Relaxed surfaces of CaGdTl2 (P4/mmm)

Miller indices refer to the conventional cell with roughly a = 3.8 Å, c = 7.7 Å. A slab's termination, or an adsorbate's site, needn't be the most stable one. Unless it was free, the lattice is the bulk crystal's, which may come from another functional.

A (110) slab with N added as an adsorbate (6 Ca, 6 Gd, 1 N and 12 Tl atoms, net moment 0.1 μB), relaxed in RPBE with the first 16 atoms held:
25
Lattice="5.4784 0 0 0 16.2148 0 0 0 20.8584" pbc="T T F"
Ca 0 0 6.326
Tl 2.739 2.144 6.321
Tl 2.739 5.964 6.321
Ca 0 8.107 6.326
Tl 2.739 10.251 6.321
Tl 2.739 14.071 6.321
Gd 0 4.054 6.621
Gd 0 12.161 6.621
Ca 2.739 0 9.179
Tl 0 1.942 9.179
Gd 2.739 4.054 9.179
Tl 0 6.165 9.179
Ca 2.739 8.107 9.179
Tl 0 10.05 9.179
Gd 2.739 12.161 9.179
Tl 0 14.272 9.179
Gd 5.406 4.066 11.726
Tl 2.629 10.197 11.913
Tl 2.59 14.223 11.924
Tl 2.631 2.149 12.005
Ca 5.404 8.075 12
Tl 2.658 5.955 12.091
Gd 5.402 12.323 12.122
Ca 5.357 16.139 12.342
N 0.495 14.099 12.925

A (110) slab with N added as an adsorbate (6 Ca, 6 Gd, 1 N and 12 Tl atoms, net moment 0.2 μB), relaxed in RPBE with the first 16 atoms held:
25
Lattice="5.4784 0 0 0 16.2148 0 0 0 20.8584" pbc="T T F"
Ca 0 0 6.326
Tl 2.739 2.144 6.321
Tl 2.739 5.964 6.321
Ca 0 8.107 6.326
Tl 2.739 10.251 6.321
Tl 2.739 14.071 6.321
Gd 0 4.054 6.621
Gd 0 12.161 6.621
Ca 2.739 0 9.179
Tl 0 1.942 9.179
Gd 2.739 4.054 9.179
Tl 0 6.165 9.179
Ca 2.739 8.107 9.179
Tl 0 10.05 9.179
Gd 2.739 12.161 9.179
Tl 0 14.272 9.179
Gd 0 12.135 11.723
Tl 2.739 6.042 11.921
Tl 2.739 1.967 11.972
Ca 0 8.141 11.991
Tl 2.739 14.054 12
Gd 0 3.922 12.076
Tl 2.739 10.242 12.089
Ca 0 0.01 12.331
N 0 2.107 12.938

A (110) slab with N added as an adsorbate (6 Ca, 6 Gd, 1 N and 12 Tl atoms, net moment 0.2 μB), relaxed in RPBE with the first 16 atoms held:
25
Lattice="5.4784 0 0 0 16.2148 0 0 0 20.8584" pbc="T T F"
Ca 0 0 6.326
Tl 2.739 2.144 6.321
Tl 2.739 5.964 6.321
Ca 0 8.107 6.326
Tl 2.739 10.251 6.321
Tl 2.739 14.071 6.321
Gd 0 4.054 6.621
Gd 0 12.161 6.621
Ca 2.739 0 9.179
Tl 0 1.942 9.179
Gd 2.739 4.054 9.179
Tl 0 6.165 9.179
Ca 2.739 8.107 9.179
Tl 0 10.05 9.179
Gd 2.739 12.161 9.179
Tl 0 14.272 9.179
N 3.201 12.161 11.275
Gd 5.446 4.054 11.757
Gd 5.271 12.161 11.799
Ca 5.415 0.095 12.022
Ca 5.415 8.012 12.022
Tl 2.694 2.194 12.069
Tl 2.694 5.913 12.069
Tl 2.564 9.987 12.336
Tl 2.564 14.335 12.336

A (110) slab (6 Ca, 6 Gd and 12 Tl atoms), relaxed in RPBE with the first 16 atoms held:
24
Lattice="5.4784 0 0 0 16.2148 0 0 0 20.8584" pbc="T T F"
Ca 0 0 6.326
Tl 2.739 2.144 6.321
Tl 2.739 5.964 6.321
Ca 0 8.107 6.326
Tl 2.739 10.251 6.321
Tl 2.739 14.071 6.321
Gd 0 4.054 6.621
Gd 0 12.161 6.621
Ca 2.739 0 9.179
Tl 0 1.942 9.179
Gd 2.739 4.054 9.179
Tl 0 6.165 9.179
Ca 2.739 8.107 9.179
Tl 0 10.05 9.179
Gd 2.739 12.161 9.179
Tl 0 14.272 9.179
Gd 0.001 4.054 11.743
Gd 5.477 12.161 11.747
Ca 0.005 -0.001 12.035
Ca 0.005 8.109 12.035
Tl 2.739 2.156 12.064
Tl 2.739 5.952 12.064
Tl 2.735 10.262 12.065
Tl 2.735 14.061 12.065
